Relaxed surfaces of LaNi4Pt (F-43m)

Miller indices refer to the conventional cell with roughly a = 7.0 Å. A slab's termination, or an adsorbate's site, needn't be the most stable one. Unless it was free, the lattice is the bulk crystal's, which may come from another functional.

A (111) slab (3 La, 12 Ni and 3 Pt atoms, net moment 6.3 μB), relaxed in r2SCAN with the first 6 atoms held:
18
Lattice="4.9729 0 0 -2.4864 4.3066 0 0 0 26.2856" pbc="T T F"
Ni 2.486 0.036 11.88
Ni 1.274 2.135 11.88
Ni 3.698 2.135 11.88
Pt 0 0 13.39
Ni 2.486 1.436 13.86
La 0 2.871 14.405
Ni 0 1.46 7.813
Ni -1.222 3.577 7.813
Ni 1.222 3.577 7.813
Pt 2.486 1.436 8.276
Ni 0 2.871 9.81
La 0 0 10.265
Ni 1.25 0.722 15.939
Ni 3.723 0.722 15.939
Ni 2.486 2.864 15.939
Pt 0 2.871 17.431
Ni 0 0 17.766
La 2.486 1.436 18.534

A (110) slab (5 La, 20 Ni and 5 Pt atoms, net moment 10.5 μB), relaxed in r2SCAN with the first 8 atoms held:
30
Lattice="4.9729 0 0 0 7.0327 0 0 0 28.0097" pbc="T T F"
Ni 2.486 6.176 12.73
Ni 0 2.659 12.793
La 0 0 14.005
Pt 2.486 1.758 14.005
Ni 1.212 4.373 14.005
Ni 3.761 4.373 14.005
Ni 0 2.659 15.217
Ni 2.486 6.176 15.279
Ni 0 2.721 8.11
La 0 0.136 8.596
Pt 2.486 2.024 9.135
Ni 1.285 4.409 9.172
Ni 3.687 4.409 9.172
Ni 2.486 6.304 10.206
Ni 0 2.698 10.37
Pt 0 5.658 11.017
Ni 1.259 0.914 11.427
Ni 3.714 0.914 11.427
La 2.486 3.641 11.632
La 2.486 3.641 16.378
Ni 1.259 0.914 16.583
Ni 3.714 0.914 16.583
Pt 0 5.658 16.992
Ni 0 2.698 17.639
Ni 2.486 6.304 17.804
Ni 1.285 4.409 18.838
Ni 3.687 4.409 18.838
Pt 2.486 2.024 18.874
La 0 0.136 19.414
Ni 0 2.721 19.9

A (100) slab (6 La, 24 Ni and 6 Pt atoms, net moment 11.7 μB), relaxed in r2SCAN:
36
Lattice="7.0327 0 0 0 7.0327 0 0 0 26.189" pbc="T T F"
Pt 5.275 1.758 8.355
Ni 6.022 4.229 8.921
Ni 4.527 6.32 8.921
Ni 2.809 1.009 8.954
Ni 0.707 2.507 8.954
La 3.279 3.746 9.079
La 0.237 6.803 9.079
Ni 0.839 4.376 10.545
Ni 2.677 6.173 10.545
Ni 4.438 0.874 10.635
Ni 6.111 2.642 10.635
Pt 1.758 1.758 11.203
Pt 5.275 5.275 11.175
Ni 2.668 4.344 12.15
Ni 0.848 6.205 12.15
Ni 6.266 0.798 12.185
Ni 4.283 2.718 12.185
La 3.514 0 13.095
La 0.002 3.516 13.095
Ni 0.848 0.827 14.039
Ni 2.668 2.689 14.039
Ni 4.283 4.315 14.004
Ni 6.266 6.234 14.004
Pt 5.275 1.758 15.014
Pt 1.758 5.275 14.986
Ni 2.677 0.86 15.644
Ni 0.839 2.657 15.644
Ni 6.111 4.391 15.554
Ni 4.438 6.158 15.554
La 0.237 0.23 17.11
La 3.279 3.287 17.11
Ni 0.707 4.526 17.235
Ni 2.809 6.023 17.235
Ni 4.527 0.712 17.268
Ni 6.022 2.804 17.268
Pt 5.275 5.275 17.834

A (331) slab (7 La, 28 Ni and 7 Pt atoms, net moment 14.9 μB), relaxed in r2SCAN with the first 18 atoms held:
42
Lattice="4.9729 0 0 2.4864 10.8381 0 0 0 27.6798" pbc="T T F"
Ni 1.274 1.405 11.833
Ni 3.698 1.405 11.833
Ni 2.486 6.859 11.793
Pt 2.486 9.697 12.433
Ni 4.973 3.451 12.66
La 4.973 7.986 12.837
Ni 2.486 0.014 13.406
Ni 3.761 5.398 13.447
Ni 6.185 5.398 13.447
Pt 2.486 2.852 14.047
Ni 2.486 7.444 14.274
La 4.973 1.141 14.45
Ni 4.973 4.007 15.02
Ni 3.698 9.391 15.06
Ni 6.247 9.391 15.06
Pt 4.973 6.845 15.66
Ni 2.486 0.599 15.887
La 2.486 5.134 16.063
Ni 4.973 2.385 8.124
Ni 1.243 4.29 8.778
Ni 3.73 4.29 8.778
Pt 2.486 1.975 9.342
Ni 2.486 6.4 9.421
La 2.486 10.786 9.391
Pt 4.973 6.259 9.742
Ni 4.973 2.81 10.318
Ni 3.722 8.343 10.351
Ni 6.224 8.343 10.351
Ni 4.973 10.371 10.98
La 2.486 4.168 11.271
Ni 1.236 2.563 16.658
Ni 3.737 2.563 16.658
Ni 2.486 8.107 16.668
Pt 4.973 0.056 17.22
Ni 4.973 4.505 17.41
La 4.973 9.154 17.91
Ni 2.486 1.266 18.119
Ni 3.714 6.466 18.108
Ni 6.232 6.466 18.108
Pt 2.486 4.092 18.809
La 4.973 2.248 19.337
Ni 4.973 5.034 19.584
